Relaxed point defects in Sr2MgAl3 (Cm)

Each is one defect in a periodic cell, named by the atoms that it adds and removes. Nearby atoms may have rearranged, and its site needn't be the most stable one. Unless it was free, the lattice is the bulk crystal's, which may come from another functional.

One Sr vacancy (Al24Mg8Sr15), relaxed in r2SCAN:
47
Lattice="-0.3433 0 -11.5001 -5.6309 9.6717 5.6723 0.6866 19.3433 23.0003" pbc="T T T"
Sr -0.244 2.389 -5.791
Al -3.633 7.242 -5.509
Al -2.474 4.857 -4.625
Mg -4.782 9.672 -2.526
Sr -2.365 7.283 -2.313
Al -3.511 9.672 0.3
Al -2.343 7.261 1.104
Al -2.343 12.082 1.104
Al -5.695 9.672 2.203
Al -5.595 14.545 2.205
Mg -4.496 12.084 3.165
Sr -2.204 4.848 3.446
Sr -2.194 9.672 3.446
Sr -2.204 14.495 3.446
Sr -5.617 14.544 5.666
Sr -5.61 19.343 5.711
Al -3.29 12.101 5.991
Al -3.334 16.9 6.137
Al -2.23 9.672 6.83
Al -2.131 14.487 6.875
Al -5.416 12.137 7.923
Al -5.519 16.932 7.998
Al 0.166 9.672 8.057
Mg -4.301 14.541 8.947
Mg -4.337 19.343 8.981
Sr -2.022 12.06 9.187
Sr -1.992 16.932 9.22
Sr -5.417 16.933 11.476
Sr -5.417 21.754 11.476
Sr 0.338 19.343 11.551
Al -3.117 14.497 11.777
Al -3.132 19.343 12.071
Al -1.917 16.917 12.628
Al -1.917 21.77 12.628
Al -5.252 24.142 13.705
Mg -3.941 17.168 14.717
Mg -3.941 21.519 14.717
Sr 0.442 16.955 17.209
Sr -5.273 24.142 17.166
Al -2.99 21.787 17.638
Al -1.857 19.343 18.378
Al -5.073 26.549 19.424
Al -5.176 21.755 19.498
Mg -3.958 24.146 20.448
Sr -1.649 21.754 20.72
Al -2.774 24.189 23.277
Mg -3.81 26.602 26.165

One Mg vacancy (Al24Mg7Sr16), relaxed in r2SCAN:
47
Lattice="-0.3433 0 -11.5001 -5.6309 9.6717 5.6723 0.6866 19.3433 23.0003" pbc="T T T"
Sr -2.547 4.817 -8.06
Sr -5.93 9.672 -5.773
Al -3.659 7.244 -5.528
Al -2.522 4.855 -4.629
Sr -2.551 7.422 -2.348
Sr -5.802 12.061 -0.07
Sr -0.032 4.874 -0.038
Sr -0.018 9.672 0.024
Al -3.503 9.672 0.503
Al -2.333 7.251 1.101
Al -2.333 12.092 1.101
Al -5.728 9.672 2.236
Al -5.684 14.508 2.192
Mg -4.5 12.073 3.168
Sr -2.14 9.672 3.456
Al -3.316 12.099 5.972
Al -3.321 16.919 6.028
Al -2.126 9.672 6.693
Al -2.179 14.488 6.871
Al -5.464 12.11 7.899
Al -5.484 16.917 7.941
Al 0.225 9.672 8.05
Mg -4.317 14.511 8.937
Mg -4.325 19.343 8.951
Sr -2.207 11.922 9.152
Sr -2.021 16.926 9.193
Sr -5.451 16.911 11.433
Sr -5.451 21.775 11.433
Sr 0.312 14.469 11.462
Al -3.166 14.502 11.789
Al -3.153 19.343 11.825
Al -1.986 16.927 12.616
Al -1.986 21.759 12.616
Al -5.341 24.179 13.692
Mg -4.181 16.949 14.678
Mg -4.181 21.738 14.678
Sr -1.86 14.527 14.941
Sr -1.755 19.343 14.954
Al -2.978 21.768 17.528
Al -1.855 19.343 18.363
Al -5.14 21.77 19.441
Al -5.12 26.576 19.399
Mg -3.974 24.175 20.437
Sr -1.678 21.76 20.693
Sr -5.115 26.626 22.93
Al -2.822 24.185 23.289
Mg -3.814 26.614 26.168

One Al vacancy (Al23Mg8Sr16), relaxed in r2SCAN:
47
Lattice="-0.3433 0 -11.5001 -5.6309 9.6717 5.6723 0.6866 19.3433 23.0003" pbc="T T T"
Al -3.681 7.241 -5.507
Al -2.547 4.842 -4.652
Mg -4.668 9.672 -2.552
Sr -2.426 7.247 -2.324
Sr -5.801 12.108 -0.058
Sr -0.012 4.867 -0.004
Sr -0.03 9.672 0.036
Al -3.496 9.672 0.264
Al -2.358 7.249 1.093
Al -2.358 12.094 1.093
Al -5.667 9.672 2.202
Al -5.695 14.571 2.169
Mg -4.508 12.124 3.164
Sr -2.167 4.857 3.435
Sr -2.235 9.672 3.441
Sr -5.602 9.672 5.661
Al -3.338 12.102 5.993
Al -3.33 16.956 6.031
Al -2.313 9.672 6.825
Al -2.203 14.501 6.848
Al -5.484 12.096 7.95
Al -5.515 16.929 7.959
Mg -4.338 14.534 8.949
Mg -4.341 19.343 8.941
Sr -2.083 12.096 9.176
Sr -2.015 16.915 9.181
Sr 0.331 14.476 11.496
Sr -5.451 17.045 11.484
Sr -5.451 21.641 11.484
Al -2.96 19.343 11.655
Al -3.166 14.538 11.781
Al -1.994 16.96 12.605
Al -1.994 21.727 12.605
Al -5.352 24.116 13.669
Mg -4.088 16.942 14.676
Mg -4.088 21.745 14.676
Sr -1.824 14.486 14.935
Sr -1.761 19.343 14.952
Al -2.987 21.731 17.531
Al -1.829 19.343 18.365
Al -5.172 21.757 19.459
Al -5.141 26.591 19.45
Mg -3.995 24.153 20.449
Sr -1.672 21.772 20.681
Sr -5.115 26.579 22.942
Al -2.823 24.149 23.281
Mg -3.822 26.563 26.164
